Relaxed structures: Fd-3m Si(110) on P42/mnm NiF2(110)

3 cells of Si(110) on 3 of NiF2(110), with [1-1-2] along [1-10]; the film is strained by −1.8% and −2.5% in the plane and +1.4% along its normal. The learned potential PET-MAD placed the film on the substrate, for up to three pairs of terminations. DFT then relaxed up to 6 Å on each side of the interface, with the rest of the substrate held and the rest of the film rigid, and the same atoms of each slab alone.

The interface (F72H6Ni36Si72), relaxed in r2SCAN+rVV10:
186
Lattice="0 6.5315 0 -9.1733 0 0 0 0 57.6" pbc="T T F"
F -6.116 0.001 7.271
F -3.058 0.001 7.271
F -0.001 0.001 7.271
Ni -7.645 -0.001 8.41
Ni -4.587 -0.001 8.41
Ni -1.529 -0.001 8.41
F -7.645 2.036 8.455
F -4.587 2.036 8.455
F -1.53 2.036 8.455
F -7.645 4.495 8.451
F -4.587 4.495 8.451
F -1.529 4.495 8.451
Ni -6.116 3.266 8.662
Ni -3.058 3.266 8.662
Ni 0 3.266 8.662
F -6.115 6.53 9.812
F -3.057 6.53 9.812
F 0.001 6.53 9.812
F -6.116 3.268 10.567
F -3.058 3.268 10.567
F 0 3.268 10.567
F -7.643 1.293 11.813
F -4.586 1.293 11.813
F -1.528 1.293 11.813
F -7.643 5.236 11.819
F -4.586 5.236 11.819
F -1.528 5.236 11.819
Ni -6.115 6.53 11.783
Ni -3.057 6.53 11.783
Ni 0.001 6.53 11.783
Ni -7.644 3.265 11.858
Ni -4.587 3.265 11.858
Ni -1.529 3.265 11.858
F -6.115 3.266 13.102
F -3.058 3.266 13.102
F 0 3.266 13.102
F -6.115 0 13.791
F -3.058 0 13.791
F 0 0 13.791
Ni -7.644 0 15.08
Ni -4.587 0 15.08
Ni -1.529 0 15.08
F -7.644 1.977 15.08
F -4.587 1.977 15.08
F -1.529 1.977 15.08
Ni -6.115 3.266 15.08
Ni -3.058 3.266 15.08
Ni 0 3.266 15.08
F -7.644 4.554 15.08
F -4.587 4.554 15.08
F -1.529 4.554 15.08
F -6.115 0 16.368
F -3.058 0 16.368
F 0 0 16.368
F -6.115 3.266 17.057
F -3.058 3.266 17.057
F 0 3.266 17.057
Ni -6.115 0 18.345
Ni -3.058 0 18.345
Ni 0 0 18.345
F -7.644 1.288 18.345
F -4.587 1.288 18.345
F -1.529 1.288 18.345
Ni -7.644 3.266 18.345
Ni -4.587 3.266 18.345
Ni -1.529 3.266 18.345
F -7.644 5.243 18.345
F -4.587 5.243 18.345
F -1.529 5.243 18.345
F -6.115 3.266 19.634
F -3.058 3.266 19.634
F 0 3.266 19.634
F -6.115 0 20.323
F -3.058 0 20.323
F 0 0 20.323
F -7.647 1.973 21.607
F -4.579 1.977 21.607
F -1.529 1.975 21.611
Ni -6.115 3.249 21.593
Ni -3.055 3.259 21.59
Ni 0.001 3.254 21.591
F -7.64 4.535 21.616
F -4.589 4.54 21.641
F -1.526 4.539 21.622
Ni -7.639 6.52 21.638
Ni -4.587 6.527 21.649
Ni -1.534 6.523 21.647
F -6.113 0.01 22.933
F -3.067 0 22.943
F -9.168 6.502 22.906
F -6.134 3.176 23.579
F -3.044 3.235 23.575
F -0.006 3.195 23.583
F -7.582 5.038 24.712
F -1.448 1.27 24.767
Ni -7.68 3.097 24.822
Ni -1.511 3.225 24.82
Ni -4.591 3.285 24.761
F -4.539 5.229 24.836
F -1.58 5.176 24.783
F -7.677 1.164 24.888
F -4.607 1.344 24.858
Ni -3.036 0.09 25.046
Ni -9.147 6.302 24.972
Ni -6.099 6.46 25.022
F -6.191 3.044 26.217
F -3.003 3.737 26.163
F -0.099 2.698 26.386
Si -8.766 5.97 27.349
Si -2.778 1.023 27.392
Si -6.416 6.027 27.369
Si -0.503 1.53 27.694
Si -5.742 3.834 27.733
Si -3.503 3.216 27.759
Si -0.367 4.897 29.347
Si -5.756 0.361 29.435
Si -3.448 0.264 29.492
Si -6.535 2.558 29.513
Si -8.851 2.681 29.52
Si -2.668 4.607 29.48
Si -2.698 1.395 31.405
Si -0.394 1.509 31.418
Si -5.754 3.648 31.427
Si -3.436 3.59 31.433
Si -8.833 5.838 31.384
Si -6.516 5.844 31.393
Si -5.764 0.367 33.354
Si -3.451 0.387 33.355
Si -8.822 2.544 33.354
Si -6.509 2.564 33.355
Si -2.706 4.721 33.354
Si -0.393 4.742 33.355
Si -2.706 1.456 35.301
Si -0.393 1.476 35.302
Si -5.764 3.633 35.301
Si -3.451 3.653 35.302
Si -8.822 5.81 35.301
Si -6.509 5.83 35.302
Si -5.764 0.367 37.248
Si -3.451 0.387 37.249
Si -8.822 2.544 37.248
Si -6.509 2.564 37.249
Si -2.706 4.721 37.248
Si -0.393 4.742 37.249
Si -2.706 1.456 39.196
Si -0.393 1.476 39.196
Si -5.764 3.633 39.196
Si -3.451 3.653 39.196
Si -8.822 5.81 39.196
Si -6.509 5.83 39.196
Si -5.764 0.367 41.143
Si -3.451 0.387 41.143
Si -8.822 2.544 41.143
Si -6.509 2.564 41.143
Si -2.706 4.721 41.143
Si -0.393 4.742 41.143
Si -2.706 1.456 43.09
Si -0.393 1.476 43.09
Si -5.764 3.633 43.09
Si -3.451 3.653 43.09
Si -8.822 5.81 43.09
Si -6.509 5.83 43.09
Si -5.763 0.37 45.028
Si -3.451 0.388 45.03
Si -8.821 2.548 45.028
Si -6.509 2.565 45.03
Si -2.705 4.725 45.028
Si -0.393 4.742 45.03
Si -2.706 1.457 46.97
Si -0.39 1.481 46.97
Si -5.764 3.634 46.97
Si -3.447 3.658 46.97
Si -8.822 5.811 46.97
Si -6.505 5.835 46.97
Si -5.762 0.376 48.908
Si -3.451 0.389 48.908
Si -8.82 2.553 48.908
Si -6.509 2.566 48.908
Si -2.704 4.73 48.908
Si -0.394 4.744 48.908
H -2.925 1.124 50.097
H -0.177 1.819 50.096
H -5.982 3.301 50.097
H -3.235 3.996 50.096
H -9.04 5.479 50.097
H -6.293 6.173 50.096

The strained slab of Fd-3m Si(110) alone (H6Si72), relaxed in r2SCAN+rVV10:
78
Lattice="0 6.5315 0 -9.1733 0 0 0 0 36" pbc="T T F"
Si -0.225 1.288 6.567
Si -3.283 3.465 6.567
Si -6.341 5.642 6.567
Si -2.415 1.438 7.311
Si -5.473 3.615 7.311
Si -8.531 5.792 7.311
Si -8.828 2.162 8.722
Si -2.712 4.339 8.722
Si -5.77 6.517 8.722
Si -3.449 0.013 8.81
Si -6.507 2.191 8.81
Si -0.391 4.368 8.81
Si -0.372 1.128 10.718
Si -3.43 3.305 10.718
Si -6.488 5.482 10.718
Si -2.69 1.1 10.758
Si -5.748 3.277 10.758
Si -8.806 5.454 10.758
Si -3.442 0.019 12.69
Si -8.812 2.176 12.69
Si -6.499 2.196 12.69
Si -2.697 4.353 12.69
Si -0.384 4.373 12.69
Si -5.755 6.53 12.69
Si -2.697 1.087 14.637
Si -0.384 1.108 14.637
Si -5.755 3.264 14.637
Si -3.442 3.285 14.637
Si -8.812 5.441 14.637
Si -6.499 5.462 14.637
Si -3.442 0.019 16.584
Si -8.812 2.176 16.584
Si -6.499 2.196 16.584
Si -2.697 4.353 16.584
Si -0.384 4.373 16.584
Si -5.755 6.53 16.584
Si -2.697 1.087 18.531
Si -0.384 1.108 18.531
Si -5.755 3.264 18.531
Si -3.442 3.285 18.531
Si -8.812 5.441 18.531
Si -6.499 5.462 18.531
Si -3.442 0.019 20.478
Si -8.812 2.176 20.478
Si -6.499 2.196 20.478
Si -2.697 4.353 20.478
Si -0.384 4.373 20.478
Si -5.755 6.53 20.478
Si -2.697 1.087 22.425
Si -0.384 1.108 22.425
Si -5.755 3.264 22.425
Si -3.442 3.285 22.425
Si -8.812 5.441 22.425
Si -6.499 5.462 22.425
Si -5.753 0.002 24.364
Si -3.442 0.019 24.366
Si -8.811 2.179 24.364
Si -6.499 2.196 24.366
Si -2.696 4.356 24.364
Si -0.384 4.373 24.366
Si -2.697 1.089 26.305
Si -0.38 1.112 26.306
Si -5.754 3.266 26.305
Si -3.438 3.289 26.306
Si -8.812 5.443 26.305
Si -6.495 5.467 26.306
Si -5.753 0.008 28.244
Si -3.442 0.021 28.244
Si -8.81 2.185 28.244
Si -6.5 2.198 28.244
Si -2.695 4.362 28.244
Si -0.384 4.375 28.244
H -2.915 0.756 29.433
H -0.168 1.45 29.431
H -5.973 2.933 29.433
H -3.226 3.627 29.431
H -9.03 5.11 29.433
H -6.283 5.804 29.431
